Relaxed surfaces of Sc2SbS (R-3m)

Miller indices refer to the conventional cell with roughly a = 3.9 Å, c = 19.3 Å. A slab's termination, or an adsorbate's site, needn't be the most stable one. Unless it was free, the lattice is the bulk crystal's, which may come from another functional.

A (10-14) slab (6 S, 6 Sb and 12 Sc atoms), relaxed in r2SCAN:
24
Lattice="3.8856 0 0 0 7.9108 0 0 0 28.9733" pbc="T T F"
Sb 1.943 2.137 7.234
S 1.943 6.134 7.58
Sc 0 4.251 7.669
Sc 0 0.078 7.812
Sc 1.943 6.283 10.239
S 0 0.17 10.343
Sc 1.943 1.96 10.298
Sb 0 4.113 10.408
Sc 0 0.249 12.949
S 1.943 2.068 13.06
Sb 1.943 6.02 13.127
Sc 0 3.885 13.245
Sc 1.943 2.118 15.728
Sb 0 7.893 15.846
S 0 3.935 15.913
Sc 1.943 5.753 16.024
Sb 1.943 1.889 18.566
S 1.943 5.833 18.631
Sc 0 4.043 18.675
Sc 0 7.63 18.734
Sc 1.943 5.924 21.161
Sc 1.943 1.751 21.305
S 0 7.779 21.393
Sb 0 3.865 21.74
